Relaxed structures: CaSb3

One point defect at a time was put into CaSb3: Sb vacancy (5-fold site); Sb interstitial. The perfect cell has 32 atoms. Its lattice was held, and the atoms relaxed.

CaSb3 (C2/m), relaxed in r2SCAN:
{"group": "C2/m", "cell": {"a": 9.783, "b": 8.468, "c": 6.377, "beta": 111.55}, "sites": [["Ca", "4i", 0.1605, 0, 0.3194], ["Sb", "4i", 0.0285, 0.5, 0.2361], ["Sb", "8j", 0.1389, 0.2226, 0.7809]]}

CaSb3 (C2/m), relaxed in PBEsol:
{"group": "C2/m", "cell": {"a": 9.753, "b": 8.189, "c": 6.12, "beta": 110.83}, "sites": [["Ca", "4i", 0.1629, 0, 0.3051], ["Sb", "4i", 0.0331, 0.5, 0.2472], ["Sb", "8j", 0.1375, 0.2082, 0.7766]]}

A neutral Sb vacancy (5-fold site) in CaSb3 (C2/m), 32-atom cell, relaxed in r2SCAN:
31
Lattice="9.7834 0 -0.04 2.3183 8.4675 -5.9411 -2.3183 8.4675 5.9411" pbc="T T T"
Sb 6.934 8.438 -4.532
Ca 3.093 8.116 -3.929
Ca 4.067 4.578 -1.981
Ca 4.161 13.07 -1.973
Ca 9.005 8.806 -1.891
Sb 2.107 10.609 -1.452
Sb 2.093 2.143 -1.388
Sb 10.014 4.305 -1.408
Sb 5.565 8.291 -1.389
Sb 10.033 12.783 -1.444
Sb 6.995 14.878 -1.369
Sb 6.667 2.559 -1.272
Sb 1.745 6.732 -1.212
Sb 6.618 10.927 -1.249
Sb 1.763 15.175 -1.221
Sb 8.025 1.8 1.164
Sb 3.16 6.007 1.184
Sb 7.666 6.49 1.229
Sb 8.079 10.246 1.153
Sb 3.182 14.441 1.242
Sb 4.686 8.41 1.321
Sb 2.776 10.534 1.323
Sb 2.759 2.121 1.423
Sb -0.32 4.27 1.422
Sb -0.287 12.7 1.395
Sb 7.613 14.838 1.431
Ca 5.633 12.273 1.815
Ca 5.662 3.936 1.909
Ca 0.702 8.086 1.943
Ca 6.754 8.812 3.929
Sb 2.831 8.588 4.54

A neutral Sb vacancy (5-fold site) in CaSb3 (C2/m), 32-atom cell, relaxed in PBEsol:
31
Lattice="9.7522 0 0.0935 2.2308 8.1887 -5.699 -2.2308 8.1887 5.699" pbc="T T T"
Sb 10.203 9.912 -4.36
Sb 10.069 6.48 -4.318
Sb 6.901 8.192 -4.262
Ca 3.152 8.129 -3.856
Ca 3.981 4.176 -1.755
Ca 3.967 12.287 -1.712
Ca 8.76 8.172 -1.595
Sb 5.388 8.027 -1.372
Sb 9.935 4.143 -1.267
Sb 1.828 6.507 -1.258
Sb 1.81 9.898 -1.253
Sb 9.958 12.297 -1.288
Sb 6.735 2.501 -1.19
Sb 6.657 10.586 -1.175
Sb 6.688 14.081 -1.226
Sb 3.1 5.784 1.25
Sb 7.784 6.504 1.241
Sb 2.984 2.324 1.347
Sb 7.974 9.882 1.328
Sb 3.006 10.482 1.304
Sb 3.097 13.965 1.308
Sb 4.722 8.154 1.396
Sb -0.258 12.315 1.431
Sb -0.282 4.191 1.454
Ca 0.845 8.064 1.74
Ca 5.788 12.16 1.734
Ca 5.78 4.007 1.874
Ca 6.64 8.248 4.023
Sb 2.87 8.306 4.304
Sb -0.397 6.472 4.448
Sb -0.365 9.993 4.416

A neutral Sb interstitial in CaSb3 (C2/m), 32-atom cell, relaxed in r2SCAN:
33
Lattice="9.7834 0 -0.04 2.3183 8.4675 -5.9411 -2.3183 8.4675 5.9411" pbc="T T T"
Sb 7.031 8.37 -4.566
Ca 2.923 7.827 -4.212
Sb 3.613 10.573 -2.967
Ca 4.09 4.4 -1.96
Ca 8.834 8.49 -1.846
Ca 4.31 13.322 -1.731
Sb 10.109 4.218 -1.458
Sb 5.209 8.468 -1.389
Sb 9.982 12.784 -1.414
Sb 7.159 14.797 -1.438
Sb 6.667 2.465 -1.266
Sb 6.839 6.046 -1.343
Sb 1.821 6.645 -1.262
Sb 6.661 10.951 -1.202
Sb 1.515 10.3 -0.933
Sb 3.393 2.386 0.938
Sb 8.04 1.733 1.163
Sb 8.03 10.221 1.228
Sb 3.18 14.439 1.242
Sb 3.094 6.04 1.262
Sb 7.858 6.638 1.305
Sb -0.293 4.218 1.391
Sb 4.589 8.468 1.42
Sb -0.344 12.71 1.431
Sb 7.536 14.824 1.399
Sb 2.863 10.748 1.495
Ca 5.864 4.192 1.804
Ca 0.824 8.285 1.961
Ca 5.667 12.331 1.962
Ca 6.712 8.821 3.941
Sb -0.268 10.406 4.448
Sb 2.939 8.444 4.512
Sb -0.583 6.712 4.698
